Relaxed structures: Fm-3m Al(111) on Fd-3m LaPt2(111)

4 cells of Al(111) on 1 of LaPt2(111), with [01-1] along [10-1]; the film is strained by −1.9% and −1.9% in the plane and +1.7% along its normal. The learned potential PET-MAD placed the film on the substrate, for up to three pairs of terminations. DFT then relaxed up to 6 Å on each side of the interface, with the rest of the substrate held and the rest of the film rigid, and the same atoms of each slab alone.

The interface (Al24La6Pt12), relaxed in r2SCAN+rVV10:
42
Lattice="5.516 0 0 -2.758 4.777 0 0 0 40.32" pbc="T T F"
La -0.005 3.196 6.94
Pt 1.378 0.788 8.445
Pt 4.158 0.794 8.453
Pt 2.763 3.201 8.45
La 0.001 3.188 10.216
Pt 2.758 1.591 10.71
La 5.513 0.003 11.271
Pt 2.758 0 12.957
Pt -1.379 2.389 12.957
Pt 1.379 2.389 12.957
La 2.759 4.774 14.626
Pt 0.004 3.186 15.213
La 2.749 1.594 15.709
Pt -0.013 1.577 17.45
Pt -1.405 3.988 17.442
Pt 1.378 3.988 17.473
La 2.745 1.595 19.015
Al -0.036 3.18 19.505
Pt 0.025 0.018 19.88
Al 1.412 0.813 21.791
Al 4.149 0.83 21.776
Al 2.775 3.19 21.781
Al 0.021 1.634 24.035
Al -1.345 3.991 24.031
Al 1.38 3.994 24.034
Al 2.783 1.611 24.124
Al 0.01 0.028 26.381
Al 2.768 0.028 26.381
Al -1.369 2.417 26.381
Al 1.389 2.417 26.381
Al 1.389 0.825 28.717
Al 4.147 0.825 28.717
Al 0.01 3.213 28.717
Al 2.768 3.213 28.717
Al 0.015 1.62 31.044
Al 2.773 1.62 31.044
Al -1.364 4.008 31.044
Al 1.394 4.008 31.044
Al 0.018 0.023 33.397
Al 2.776 0.023 33.397
Al -1.361 2.411 33.397
Al 1.397 2.411 33.397

The strained slab of Fm-3m Al(111) alone (Al24), relaxed in r2SCAN+rVV10:
24
Lattice="5.516 0 0 -2.758 4.777 0 0 0 25.6" pbc="T T F"
Al 1.398 0.823 6.952
Al 4.156 0.823 6.952
Al 0.019 3.211 6.952
Al 2.777 3.211 6.952
Al 0.022 1.626 9.299
Al 2.78 1.626 9.299
Al -1.357 4.014 9.299
Al 1.401 4.014 9.299
Al 0.021 0.038 11.631
Al 2.779 0.038 11.631
Al -1.358 2.426 11.631
Al 1.4 2.426 11.631
Al 1.4 0.834 13.967
Al 4.158 0.834 13.967
Al 0.021 3.222 13.967
Al 2.779 3.222 13.967
Al 0.026 1.629 16.295
Al 2.784 1.629 16.295
Al -1.353 4.018 16.295
Al 1.405 4.018 16.295
Al 0.028 0.032 18.648
Al 2.786 0.032 18.648
Al -1.351 2.421 18.648
Al 1.407 2.421 18.648

The interface (Al24La6Pt12), relaxed in r2SCAN+rVV10:
42
Lattice="5.516 0 0 -2.758 4.777 0 0 0 40.32" pbc="T T F"
Pt 0.014 0.025 6.798
La -0.004 3.19 7.091
Pt 1.386 0.787 9.015
Pt 4.141 0.802 9.01
Pt 2.751 3.185 9.005
La -0.001 3.184 10.62
Pt 2.757 1.59 11.233
La 2.754 4.776 11.785
Pt 2.758 0 13.462
Pt -1.379 2.389 13.462
Pt 1.379 2.389 13.462
La -2.75 4.774 15.197
Pt 0.003 3.184 15.673
La 2.763 1.591 16.345
Pt 0.005 1.633 17.941
Pt -1.334 3.957 17.947
Pt 1.348 3.959 17.941
Al 0.006 0 19.79
La 2.755 1.597 19.913
Al -0.002 1.627 21.927
Al -1.358 3.973 21.936
Al 1.351 3.971 21.927
Al 1.363 0.818 24.208
Al 4.099 0.824 24.2
Al 2.737 3.196 24.209
Al -0.033 3.209 24.268
Al 2.738 0.017 26.568
Al 5.496 0.017 26.568
Al 1.359 2.405 26.568
Al 4.117 2.405 26.568
Al -0.02 1.609 28.904
Al 2.738 1.609 28.904
Al -1.399 3.998 28.904
Al 1.359 3.998 28.904
Al 1.361 0.808 31.232
Al 4.119 0.808 31.232
Al -0.018 3.197 31.232
Al 2.74 3.197 31.232
Al 2.737 0.008 33.584
Al 5.495 0.008 33.584
Al 1.358 2.396 33.584
Al 4.116 2.396 33.584

The interface (Al24La6Pt12), relaxed in r2SCAN+rVV10:
42
Lattice="5.516 0 0 -2.758 4.777 0 0 0 40.32" pbc="T T F"
Pt 1.356 0.787 7.356
Pt 4.162 0.788 7.355
Pt 2.757 3.219 7.36
La -0.003 3.188 8.403
Pt 2.757 1.59 9.536
La 5.512 0.001 10.018
Pt 2.758 0 11.73
Pt -1.379 2.389 11.73
Pt 1.379 2.389 11.73
La 0 0 13.419
Pt 0.003 3.183 13.965
La 2.75 1.597 14.477
Pt 0.002 1.575 16.209
Pt -1.393 3.99 16.203
Pt 1.395 3.989 16.208
La 2.754 1.596 17.811
Pt 0.001 0.001 18.73
La -0.013 3.194 18.784
Al 1.368 0.802 20.817
Al 4.132 0.802 20.828
Al 2.749 3.195 20.819
Al -0.018 3.199 21.683
Al 5.503 0.015 23.27
Al 2.744 0.056 23.732
Al 1.398 2.385 23.729
Al 4.088 2.385 23.735
Al -0.002 1.602 26.02
Al 2.756 1.602 26.02
Al -1.381 3.99 26.02
Al 1.377 3.99 26.02
Al 1.377 0.806 28.356
Al 4.135 0.806 28.356
Al -0.002 3.194 28.356
Al 2.756 3.194 28.356
Al 0 0.005 30.684
Al 2.758 0.005 30.684
Al -1.379 2.393 30.684
Al 1.379 2.393 30.684
Al -0.003 1.593 33.036
Al 2.755 1.593 33.036
Al -1.382 3.981 33.036
Al 1.376 3.981 33.036
